Relaxed structures from a DFT study of the aqueous cleavage of the Si-O bond of Si(CH3)3-OSiH3 (a cluster model of a low-k organosilicate) by OH⁻ with N(CH3)4⁺; 3 further explicit waters, its parts already together

They can include metastable forms and fragments. Learned potentials proposed many of the starting structures.

The reactants' complex (7 C, 31 H, 1 N, 5 O and 2 Si atoms, singlet), relaxed in B3LYP-D4 in a continuum of water:
46
pbc="F F F"
C 2.631 -1.838 0.55
Si 2.94 -0.353 -0.533
C 4.699 0.241 -0.362
C 2.502 -0.708 -2.306
O 1.924 0.889 -0.025
Si 1.77 1.872 1.286
O -2.589 2.777 1.302
C -1.014 -0.833 1.98
N -1.784 -1.337 0.797
C -1.26 -0.694 -0.451
C -1.629 -2.824 0.696
C -3.234 -0.994 0.963
O 0.277 1.989 -2.202
O -3.877 1.176 -2.179
O -2.047 2.79 -1.247
H 3.31 -2.661 0.273
H 1.596 -2.199 0.442
H 2.801 -1.599 1.613
H 5.402 -0.539 -0.699
H 4.874 1.145 -0.968
H 4.938 0.48 0.688
H 2.668 0.174 -2.945
H 1.448 -1.011 -2.402
H 3.13 -1.53 -2.689
H 1.898 1.091 2.542
H 0.434 2.506 1.23
H 2.817 2.925 1.267
H -1.771 2.502 1.74
H 0.042 -1.09 1.843
H -1.41 -1.311 2.883
H -1.14 0.254 2.038
H -1.848 -1.056 -1.302
H -0.208 -0.969 -0.568
H -1.36 0.392 -0.354
H -2.021 -3.279 1.613
H -2.193 -3.174 -0.176
H -0.563 -3.054 0.581
H -3.603 -1.472 1.878
H -3.327 0.095 1.035
H -3.781 -1.367 0.089
H 0.771 1.581 -1.469
H -0.602 2.296 -1.807
H -3.166 1.809 -1.815
H -3.884 0.431 -1.561
H -2.356 2.79 0.309
H -2.206 3.686 -1.577

The products' complex (7 C, 31 H, 1 N, 5 O and 2 Si atoms, singlet), relaxed in B3LYP-D4 in a continuum of water:
46
pbc="F F F"
C -1.705 3.059 0.619
Si -0.115 2.451 -0.146
C 0.475 3.61 -1.49
C 1.216 2.272 1.155
O 1.151 -0.344 -2.291
Si 2.562 -0.943 -1.795
O -0.479 0.965 -0.801
C 1.095 -1.512 2.089
N -0.299 -2.031 1.899
C -0.442 -2.562 0.504
C -1.279 -0.916 2.113
C -0.565 -3.128 2.883
O -1.001 -1.822 -2.976
O 0.994 1.328 -4.342
O -2.767 -0.362 -1.217
H -1.559 4.04 1.102
H -2.066 2.354 1.386
H -2.496 3.169 -0.142
H 0.658 4.619 -1.086
H -0.27 3.696 -2.298
H 1.42 3.249 -1.932
H 0.881 1.627 1.982
H 2.129 1.827 0.726
H 1.483 3.257 1.574
H 3.637 -0.802 -2.827
H 3.077 -0.268 -0.563
H 2.49 -2.401 -1.466
H 0.21 0.463 -1.358
H 1.268 -0.707 1.368
H 1.798 -2.336 1.921
H 1.188 -1.131 3.113
H 0.27 -3.385 0.371
H -1.47 -2.916 0.37
H -0.225 -1.752 -0.2
H -1.154 -0.535 3.134
H -2.291 -1.313 1.973
H -1.074 -0.131 1.379
H 0.163 -3.931 2.715
H -0.459 -2.721 3.896
H -1.585 -3.498 2.724
H -0.178 -1.316 -2.738
H -1.691 -1.416 -2.413
H 1.071 0.701 -3.563
H 0.838 2.194 -3.939
H -2.943 -0.879 -0.418
H -1.961 0.177 -0.997

An intermediate (7 C, 31 H, 1 N, 5 O and 2 Si atoms, singlet), relaxed in B3LYP-D4 in a continuum of water:
46
pbc="F F F"
C 0.151 -3.37 0.414
Si -0.336 -1.804 -0.531
C -1.73 -0.703 0.113
C 0.551 -1.266 -2.119
O 0.972 -0.847 0.525
Si 2.584 -0.734 0.424
O -1.589 -2.845 -1.523
C 0.269 4.753 -0.039
N 0.338 3.355 0.497
C -0.852 3.099 1.372
C 1.591 3.19 1.302
C 0.343 2.382 -0.645
O -3.487 -3.979 -0.032
O 0.123 -0.338 3.02
O -0.353 -4.771 -2.906
H 1.216 -3.6 0.245
H 0.037 -3.196 1.497
H -0.437 -4.26 0.145
H -2.392 -1.294 0.77
H -1.386 0.174 0.675
H -2.353 -0.351 -0.727
H 0.885 -0.218 -2.061
H 1.453 -1.885 -2.274
H -0.074 -1.379 -3.018
H 3.161 -0.426 1.765
H 3.231 -1.989 -0.057
H 3.033 0.353 -0.494
H -2.046 -2.308 -2.186
H -0.647 4.853 -0.633
H 1.151 4.928 -0.667
H 0.256 5.451 0.806
H -0.841 3.824 2.194
H -0.782 2.077 1.763
H -1.76 3.216 0.769
H 2.453 3.351 0.644
H 1.609 2.174 1.714
H 1.583 3.927 2.113
H 0.424 1.367 -0.241
H 1.203 2.607 -1.286
H -0.592 2.498 -1.205
H -2.773 -3.543 -0.584
H -3.597 -3.387 0.726
H -0.775 0.01 2.93
H 0.409 -0.526 2.083
H -0.808 -4.046 -2.387
H 0.584 -4.528 -2.894
